Relaxed point defects in SiSeS (P21/c)

Each is one defect in a periodic cell, named by the atoms that it adds and removes. Nearby atoms may have rearranged, and its site needn't be the most stable one. Unless it was free, the lattice is the bulk crystal's, which may come from another functional.

Mn in place of one Si atom (MnS16Se16Si15, charge -1, atomic moments summing to 3.7 μB), loosely relaxed in r2SCAN+rVV10:
48
Lattice="5.0347 -7.6851 5.6134 5.0347 7.6851 5.6134 -3.2261 0 11.9167" pbc="T T T"
Se 1.173 1.047 3.104
Si 4.376 -1.008 4.92
Si 4.387 6.643 4.913
S 3.659 0.885 5.613
Se 3.154 4.836 5.627
Se 3.254 -2.841 5.651
S -0.235 -0.825 6.022
Mn 5.687 -6.682 6.351
Si 3.631 -2.864 7.913
Si 3.579 4.839 7.857
S 2.958 -4.774 8.575
S 5.627 -2.931 8.645
Se 2.464 -1.03 8.603
Se 5.987 0.975 8.56
S 2.844 2.957 8.584
S 5.597 4.687 8.563
Se -0.741 1.033 8.994
Si 4.982 -4.879 9.322
Si 4.86 2.816 9.275
Si 2.772 -1.015 10.863
Si 2.811 6.697 10.874
S 8.684 0.874 10.962
S 2.059 0.884 11.547
Se 5.201 2.828 11.537
Se 1.698 4.829 11.536
Se 5.129 -4.78 11.62
Se 1.61 -2.826 11.571
S 4.788 -0.897 11.566
S -1.97 -1.129 12.066
Si 4.032 -6.629 12.331
Si 4.073 0.996 12.257
Si 1.943 -2.809 13.833
Si 2.004 4.818 13.804
Se 7.577 -0.956 14.215
S 1.195 -4.674 14.534
S 3.954 -2.929 14.515
Se 4.396 0.962 14.519
S 1.271 2.922 14.48
S 4.021 4.676 14.514
Se 0.824 -0.97 14.575
Si 3.267 2.809 15.22
Si 3.192 -4.775 15.333
S 7.072 0.883 17.176
Se 3.477 -4.623 17.549
S 3.171 -0.886 17.531
Se 3.551 2.849 17.486
Si 2.447 1.005 18.218
Se 5.928 -1.058 20.15

Mn in place of one Si atom (MnS16Se16Si15, charge -3, atomic moments summing to 4 μB), loosely relaxed in r2SCAN+rVV10:
48
Lattice="5.0347 -7.6851 5.6134 5.0347 7.6851 5.6134 -3.2261 0 11.9167" pbc="T T T"
Se 1.028 1.019 3.191
Si 4.401 -1.019 4.91
Si 4.412 6.647 4.919
Se 3.293 -2.862 5.637
S 3.673 0.874 5.589
Se 3.2 4.779 5.611
S -0.237 -0.821 6.067
Si 3.612 4.822 7.824
Si 3.598 -2.856 7.915
S 5.635 4.7 8.512
S 2.883 -4.742 8.581
Se 2.427 -1.021 8.568
Se 5.994 0.957 8.555
S 2.901 2.947 8.577
S 5.579 -2.944 8.669
Se -0.706 1.058 8.967
Si 4.908 -4.896 9.349
Si 4.926 2.837 9.293
Si 2.631 -0.943 10.845
Si 2.832 6.671 10.871
S 8.519 0.738 11.058
S 1.766 0.87 11.412
Se 5.265 2.844 11.496
Se 1.766 4.787 11.544
Se 5.036 -4.716 11.636
Se 1.58 -2.839 11.569
S 4.588 -0.734 11.641
S -1.886 -1.138 11.861
Si 4.014 -6.612 12.332
Si 3.808 1.179 12.365
Si 1.988 -2.806 13.809
Si 2.053 4.762 13.821
Se 7.585 -0.99 14.214
S 4.008 -2.864 14.456
S 1.366 2.846 14.489
S 4.073 4.629 14.509
S 1.299 -4.663 14.573
Se 0.858 -0.968 14.564
Se 4.564 0.941 14.643
Si 3.371 2.743 15.255
Si 3.324 -4.71 15.357
S 7.054 0.851 17.152
Se 3.659 -4.587 17.513
S 3.185 -0.889 17.536
Se 3.534 2.872 17.537
Mn 2.465 -6.66 18.24
Si 2.458 1.005 18.224
Se 5.91 -1.142 20.135

Mn in place of one Si atom (MnS16Se16Si15, charge -2, atomic moments summing to 4.5 μB), loosely relaxed in r2SCAN+rVV10:
48
Lattice="5.0347 -7.6851 5.6134 5.0347 7.6851 5.6134 -3.2261 0 11.9167" pbc="T T T"
Se 1.028 1.002 3.204
Si 4.362 -1.016 4.92
Si 4.378 6.661 4.933
S 3.649 0.881 5.613
Se 3.211 4.759 5.62
Se 3.282 -2.871 5.661
S -0.228 -0.829 6.081
Mn 5.647 -6.657 6.344
Si 3.604 4.827 7.834
Si 3.621 -2.871 7.93
Se 6.021 0.979 8.535
S 5.629 4.684 8.544
S 2.891 -4.738 8.618
Se 2.465 -1.016 8.602
S 2.873 2.949 8.59
S 5.604 -2.962 8.665
Se -0.714 1.055 8.988
Si 4.894 2.817 9.258
Si 4.927 -4.905 9.368
Si 2.765 -1.008 10.861
Si 2.843 6.686 10.877
S 8.465 0.735 11.102
S 4.793 -0.887 11.533
Se 5.212 2.834 11.523
Se 1.707 4.837 11.526
Se 1.591 -2.803 11.587
S 2.064 0.893 11.55
Se 5.059 -4.725 11.66
S -1.917 -1.126 11.862
Si 4.084 1 12.236
Si 4.036 -6.614 12.348
Si 1.958 -2.792 13.848
Si 1.968 4.837 13.802
Se 7.612 -0.971 14.217
S 3.98 -2.848 14.479
Se 4.393 0.964 14.501
S 1.258 2.919 14.47
S 4.002 4.669 14.474
S 1.275 -4.657 14.589
Se 0.786 -0.975 14.58
Si 3.255 2.812 15.195
Si 3.306 -4.711 15.359
S 7.087 0.872 17.16
Se 3.672 -4.622 17.51
S 3.161 -0.89 17.513
Se 3.555 2.841 17.46
Si 2.445 1.003 18.198
Se 5.862 -1.066 20.147

Mn in place of one Si atom (MnS16Se16Si15, atomic moments summing to 2.9 μB), loosely relaxed in r2SCAN+rVV10:
48
Lattice="5.0347 -7.6851 5.6134 5.0347 7.6851 5.6134 -3.2261 0 11.9167" pbc="T T T"
Se 1.106 1.102 2.975
Si 4.39 -1.007 4.92
Si 4.325 6.586 4.875
Se 3.295 -2.861 5.642
S 3.652 0.879 5.611
Se 3.224 4.749 5.635
S -0.221 -0.837 5.933
Si 3.604 -2.83 7.908
Si 3.576 4.842 7.888
S 2.902 -4.726 8.599
S 5.617 -2.916 8.616
Se 2.455 -1.001 8.617
Se 5.994 1.001 8.571
S 2.852 2.959 8.606
S 5.589 4.729 8.6
Se -0.661 0.983 8.935
Si 4.924 -4.823 9.305
Si 4.87 2.838 9.297
Si 2.776 -1.018 10.881
Si 2.796 6.699 10.854
S 8.618 0.757 11.191
Se 5.184 -4.808 11.58
Se 1.647 -2.854 11.605
S 4.788 -0.887 11.591
S 2.05 0.877 11.563
Se 5.197 2.847 11.56
Se 1.68 4.847 11.56
S -1.945 -0.989 11.875
Si 4.064 -6.651 12.277
Si 4.063 1.009 12.269
Si 1.975 4.852 13.824
Si 1.97 -2.836 13.869
Se 7.515 -0.973 14.201
Se 4.376 0.998 14.534
S 1.243 2.964 14.516
S 3.985 4.728 14.543
S 1.248 -4.726 14.571
S 3.985 -2.954 14.575
Se 0.835 -0.997 14.573
Si 3.251 2.842 15.238
Si 3.264 -4.851 15.277
S 7.087 0.89 17.177
S 3.179 -0.865 17.534
Se 3.555 2.867 17.503
Se 3.595 -4.796 17.558
Mn 2.428 -6.691 18.194
Si 2.443 1.021 18.223
Se 5.851 -1.014 20.141

Mn in place of one Si atom (MnS16Se16Si15, charge +2, atomic moments summing to 1.4 μB), loosely relaxed in r2SCAN+rVV10:
48
Lattice="5.0347 -7.6851 5.6134 5.0347 7.6851 5.6134 -3.2261 0 11.9167" pbc="T T T"
Se 0.882 0.909 2.957
Si 4.417 -1.022 4.949
Si 4.378 6.655 4.889
Se 3.328 -2.917 5.595
S 3.656 0.863 5.611
Se 3.285 4.833 5.65
S -0.231 -0.899 5.949
Si 5.671 1.015 6.328
Si -0.958 0.985 6.654
Si 3.595 -2.843 7.868
Si 3.603 4.863 7.914
S 2.816 -4.713 8.592
S 5.619 -3.021 8.569
Se 2.516 -0.984 8.598
Se 5.975 0.981 8.602
S 2.853 2.984 8.594
S 5.614 4.731 8.621
Se -0.629 0.968 8.922
Si 4.815 -4.849 9.294
Si 4.865 2.838 9.307
Si 2.777 -1.011 10.875
Si 2.784 6.681 10.87
S 8.707 0.866 11.238
Se 5.223 -4.876 11.531
S 2.015 0.881 11.531
Se 1.66 -2.873 11.562
S 4.78 -0.864 11.61
Se 5.123 2.905 11.587
Se 1.682 4.822 11.601
S -1.838 -0.898 11.867
Si 4.016 1.028 12.259
Mn -2.546 1.007 12.604
Si 1.986 -2.828 13.821
Si 1.957 4.873 13.874
Se 7.531 -0.937 14.207
S 1.253 -4.719 14.53
S 4.004 -2.954 14.531
Se 4.285 0.974 14.542
Se 0.903 -0.968 14.583
S 1.197 2.997 14.568
S 3.967 4.728 14.588
Si 3.274 -4.854 15.175
Si 3.207 2.849 15.292
S 7.096 0.882 17.183
Se 3.593 -4.836 17.478
Se 3.55 2.875 17.548
S 3.199 -0.874 17.57
Se 5.894 -0.925 20.163

Zn in place of one Si atom (S16Se16Si15Zn), relaxed in r2SCAN+rVV10:
48
Lattice="5.0347 -7.6851 5.6134 5.0347 7.6851 5.6134 -3.2261 0 11.9167" pbc="T T T"
Se 0.946 0.994 3.044
S 3.649 0.805 5.528
Se 3.617 4.958 5.537
Se 3.452 -2.992 5.647
S -0.108 -0.89 5.871
Si -0.778 1.02 6.591
Zn 3.87 -6.713 7.54
Si 3.756 4.913 7.789
Si 3.76 -2.869 7.903
Se 5.958 1.009 8.512
S 2.939 3.059 8.454
S 5.758 -2.948 8.634
Se 2.547 -1.085 8.608
S 5.712 4.781 8.622
S 3.01 -4.721 8.755
Se -0.549 0.813 8.821
Si 4.918 2.885 9.25
Si 5.106 -4.831 9.453
Si 9.316 -0.625 10.47
Si 2.848 -1.05 10.888
Si 2.897 6.707 10.868
S 8.054 0.895 11.086
S 2.052 0.836 11.512
Se 5.111 2.943 11.525
Se 1.814 -2.933 11.624
S 4.851 -0.829 11.586
Se 1.701 4.922 11.587
Se 5.335 -4.73 11.707
S -1.921 -0.238 11.717
Si 4.056 1.053 12.222
Si 2.019 -2.99 13.91
Si 1.96 5.006 13.87
Se 7.508 -1.012 14.192
S 1.233 -4.921 14.371
Se 4.359 1.087 14.49
S 1.215 3.082 14.479
Se 0.874 -1.138 14.553
S 3.953 4.845 14.629
S 3.923 -3.194 14.872
Si 3.189 -5.184 15.217
Si 3.217 2.921 15.213
Si 1.217 -1.079 16.808
S 7.277 0.952 17.086
Se 3.222 -5.693 17.456
S 3.216 -0.866 17.517
Se 3.565 2.848 17.471
Si 2.425 1.014 18.168
Se 5.811 -0.843 20.097

Zn in place of one Si atom (S16Se16Si15Zn, charge +2), loosely relaxed in r2SCAN+rVV10:
48
Lattice="5.0347 -7.6851 5.6134 5.0347 7.6851 5.6134 -3.2261 0 11.9167" pbc="T T T"
Se 0.972 1.197 2.669
Si 4.406 -1.041 4.921
S 3.603 0.835 5.548
Se 3.527 4.913 5.532
Se 3.356 -2.952 5.617
S -0.024 -0.645 5.642
Si 5.61 1.036 6.285
Si 3.719 4.893 7.791
Si 3.657 -2.804 7.851
S 5.705 -2.846 8.515
Se 5.897 0.998 8.548
S 2.885 3.077 8.502
S 5.665 4.787 8.622
Se 2.47 -1.078 8.676
S 2.968 -4.691 8.75
Se -0.565 0.836 8.824
Si 4.878 2.882 9.283
Si 5.059 -4.66 9.363
Si 9.32 -0.735 10.428
Si 2.905 6.8 10.854
Si 2.858 -1.077 10.956
S 8.286 0.967 10.988
Se 5.407 -4.674 11.596
S 4.874 -0.865 11.607
S 2.085 0.817 11.571
Se 5.132 2.916 11.553
Se 1.834 4.945 11.562
Se 1.824 -2.979 11.7
S -1.824 -0.625 11.722
Se -1.416 1.49 12.016
Si 4.238 -6.538 12.163
Si 4.096 1.025 12.266
Zn 8.652 0.943 13.183
Si 2.044 4.978 13.853
Si 1.985 -2.972 13.986
Se 7.463 -0.984 14.184
S 1.274 3.061 14.432
S 1.155 -4.917 14.515
Se 4.393 1.041 14.534
Se 0.878 -1.101 14.577
S 4.015 4.814 14.649
S 3.902 -3.245 14.97
Si 3.109 -5.193 15.231
Si 3.259 2.885 15.229
S 7.239 1.012 17.137
Se 3.528 2.861 17.496
S 3.171 -0.85 17.55
Se 5.867 -0.881 20.078

Zn in place of one Si atom (S16Se16Si15Zn, charge +1, atomic moments summing to 0.6 μB), loosely relaxed in r2SCAN+rVV10:
48
Lattice="5.0347 -7.6851 5.6134 5.0347 7.6851 5.6134 -3.2261 0 11.9167" pbc="T T T"
Se 0.918 1.105 2.9
S 3.649 0.792 5.543
Se 3.595 4.962 5.53
Se 3.456 -3.004 5.625
S -0.062 -0.718 5.681
Si -0.814 1.093 6.569
Si 3.751 4.908 7.782
Si 3.709 -2.843 7.874
Se 5.951 1.02 8.525
S 2.933 3.066 8.459
S 5.722 -2.907 8.603
Se 2.51 -1.074 8.616
S 5.697 4.803 8.626
S 2.959 -4.699 8.759
Se -0.587 0.784 8.796
Si 4.914 2.895 9.261
Si 5.038 -4.733 9.451
Si 9.361 -0.655 10.457
Si 2.889 6.771 10.836
Si 2.852 -1.059 10.899
S 8.189 0.948 11.039
S 2.064 0.831 11.514
Se 5.126 2.937 11.534
S 4.861 -0.836 11.578
Se 1.786 4.949 11.585
Se 5.337 -4.681 11.687
Se 1.814 -2.945 11.652
S -1.842 -0.38 11.722
Se -1.602 1.817 11.878
Si 4.068 1.047 12.227
Zn 8.737 0.933 13.203
Si 2.013 -2.996 13.937
Si 2.014 5.017 13.873
Se 7.458 -1.01 14.167
S 1.189 -4.923 14.436
Se 4.366 1.066 14.497
S 1.245 3.099 14.458
Se 0.903 -1.125 14.565
S 3.999 4.838 14.637
S 3.922 -3.254 14.905
Si 3.14 -5.218 15.228
Si 3.242 2.914 15.21
Si 1.238 -1.08 16.822
S 7.234 0.991 17.092
S 3.23 -0.865 17.539
Se 3.555 2.856 17.473
Si 2.43 1.018 18.179
Se 5.851 -0.835 20.093

Zn in place of one Si atom (S32Se32Si31Zn, charge -2), relaxed in r2SCAN+rVV10:
96
Lattice="3.2261 7.6851 -11.9167 -3.2261 7.6851 11.9167 10.0694 0 11.2269" pbc="T T T"
S 2.967 6.822 -5.869
Se 3.288 10.616 -5.861
Si 2.245 8.726 -5.201
Se 5.713 6.708 -3.286
S 2.219 4.778 -3.035
S 2.159 12.399 -2.957
Se 2.532 8.668 -2.931
Si 1.427 10.531 -2.249
Si 1.512 2.936 -2.148
Si 6.045 6.687 -1.021
S 11.731 8.484 -0.725
Se 4.883 4.864 -0.336
S 8.063 6.828 -0.335
S 5.31 8.58 -0.343
Se 4.881 12.512 -0.313
Se 1.856 3.02 0.011
Se 1.717 10.573 0.023
S 1.324 14.317 -0.012
S 1.373 6.812 0.068
Si 7.328 8.715 0.348
Si 0.635 8.709 0.726
Zn 0.637 1.069 0.754
Si 5.201 4.848 1.927
Si 5.187 12.55 1.952
Se 10.759 6.725 2.337
S 4.475 2.959 2.616
S 7.216 4.727 2.636
Se 7.632 8.697 2.616
S 4.476 10.646 2.629
Se 4.085 6.691 2.66
S 7.205 12.425 2.656
Se 4.032 14.377 2.65
Se 0.918 8.688 2.995
S 0.539 12.406 2.996
Se 1.024 0.997 3.149
S 0.583 4.721 3.086
Si 6.485 2.837 3.327
Si 6.49 10.524 3.328
Si -0.198 10.542 3.711
Si -0.096 2.768 3.754
Si 11.046 6.691 4.597
Si 4.394 6.67 4.923
Si 4.38 14.384 4.911
Se 9.894 4.868 5.318
S 10.304 8.573 5.298
S 3.668 0.907 5.604
Se 6.817 2.845 5.587
Se 3.267 4.834 5.643
S 6.408 6.804 5.629
S 3.668 8.566 5.605
Se 6.802 10.537 5.594
Se 3.261 12.541 5.644
S 6.392 14.491 5.623
S -0.257 6.83 6.026
Se 0.127 10.549 5.97
Si 5.676 1.015 6.321
Si 5.681 8.697 6.311
Si -0.995 8.718 6.731
Si 10.262 4.864 7.576
Si 10.202 12.56 7.585
Si 3.591 4.849 7.907
Si 3.591 12.549 7.903
S 9.554 3.008 8.316
Se 9.129 6.705 8.32
S 9.495 10.639 8.252
Se 9.055 14.341 8.301
Se 6.052 1.012 8.574
S 2.878 2.951 8.584
S 5.607 4.733 8.604
Se 2.452 6.679 8.622
Se 5.996 8.684 8.575
S 2.859 10.655 8.585
S 5.605 12.413 8.607
Se -0.688 8.717 8.974
Si 4.896 2.831 9.288
Si 4.871 10.526 9.293
Si 9.431 6.659 10.585
Si 9.423 14.408 10.617
Si 2.77 6.669 10.887
Se 8.336 4.815 11.316
S 8.691 8.557 11.252
Se 8.249 12.48 11.263
Se 5.201 2.881 11.551
S 4.789 6.8 11.583
S 2.041 8.561 11.566
Se 5.194 10.526 11.555
Si 4.054 8.692 12.263
Si 8.593 12.539 13.486
Si 8.662 4.826 13.59
S 7.932 2.955 14.264
Se 7.522 6.689 14.262
S 7.857 10.666 14.254
Se 4.385 8.682 14.526
Si 7.807 6.686 16.526
Se 6.7 4.834 17.221
S 7.073 8.578 17.208

Zn in place of one Si atom (S32Se32Si31Zn, charge -1, atomic moments summing to 0.6 μB), relaxed in r2SCAN+rVV10:
96
Lattice="3.2261 7.6851 -11.9167 -3.2261 7.6851 11.9167 10.0694 0 11.2269" pbc="T T T"
S 3.015 6.83 -5.934
Se 3.306 10.612 -5.889
Si 2.258 8.714 -5.235
Se 5.701 6.696 -3.303
S 2.201 4.73 -2.984
Se 2.562 8.658 -2.972
S 2.175 12.381 -2.975
Si 1.438 10.507 -2.272
Si 1.473 2.855 -2.195
Si 6.024 6.677 -1.039
S 11.641 8.384 -0.713
S 5.297 8.573 -0.361
Se 4.888 4.839 -0.341
S 8.041 6.811 -0.348
Se 4.877 12.51 -0.331
Se 1.755 2.956 0.009
S 1.37 6.789 0.035
Se 1.741 10.538 -0.004
S 1.298 14.311 -0.032
Si 7.313 8.702 0.336
Zn 0.51 1.007 0.727
Si 0.64 8.686 0.708
Si 5.202 4.848 1.922
Si 5.189 12.538 1.932
Se 10.809 6.712 2.303
S 4.473 2.959 2.609
S 7.216 4.723 2.629
Se 7.63 8.688 2.602
S 4.474 10.638 2.616
S 7.205 12.416 2.639
Se 4.047 14.369 2.642
Se 4.08 6.687 2.652
S 0.566 4.737 3.041
Se 0.947 8.659 2.975
S 0.56 12.374 2.984
Se 1.028 1.057 3.088
Si 6.484 2.832 3.316
Si 6.489 10.517 3.316
Si -0.136 2.824 3.739
Si -0.175 10.503 3.702
Si 11.077 6.672 4.572
Si 4.399 6.671 4.912
Si 4.383 14.369 4.902
Se 9.946 4.833 5.292
S 10.324 8.554 5.257
Se 9.915 12.514 5.297
S 3.666 0.893 5.59
Se 6.803 2.853 5.577
Se 3.278 4.828 5.624
S 6.412 6.799 5.62
S 3.671 8.564 5.596
Se 6.802 10.535 5.582
Se 3.268 12.523 5.627
S 6.398 14.488 5.603
S -0.255 6.806 6.003
Se 0.155 10.522 5.963
Si 5.677 1.011 6.297
Si 5.684 8.694 6.3
Si -0.985 8.695 6.705
Si 10.258 4.839 7.561
Si 10.22 12.537 7.57
Si 3.594 4.847 7.889
Si 3.589 12.54 7.888
S 9.501 10.627 8.238
S 9.528 2.966 8.262
Se 9.12 6.671 8.294
Se 9.061 14.332 8.285
Se 6.023 0.994 8.553
S 2.873 2.951 8.567
S 5.609 4.723 8.59
Se 2.46 6.679 8.607
Se 6.001 8.681 8.562
S 2.859 10.647 8.573
S 5.602 12.406 8.594
Se -0.687 8.664 8.96
Si 4.889 2.826 9.274
Si 4.871 10.518 9.28
Si 9.425 6.652 10.558
Si 9.385 14.31 10.587
Si 2.771 6.666 10.872
S 8.696 8.551 11.228
Se 8.311 4.811 11.28
Se 8.251 12.401 11.257
Se 5.189 2.868 11.538
Se 5.177 10.529 11.545
S 4.786 6.795 11.574
S 2.041 8.557 11.553
Si 4.053 8.687 12.254
Si 8.632 4.84 13.548
Si 8.616 12.494 13.484
Se 7.498 6.688 14.247
S 7.906 2.967 14.251
S 7.875 10.631 14.252
Se 4.373 8.67 14.517
Si 7.806 6.676 16.511
S 7.076 8.565 17.203
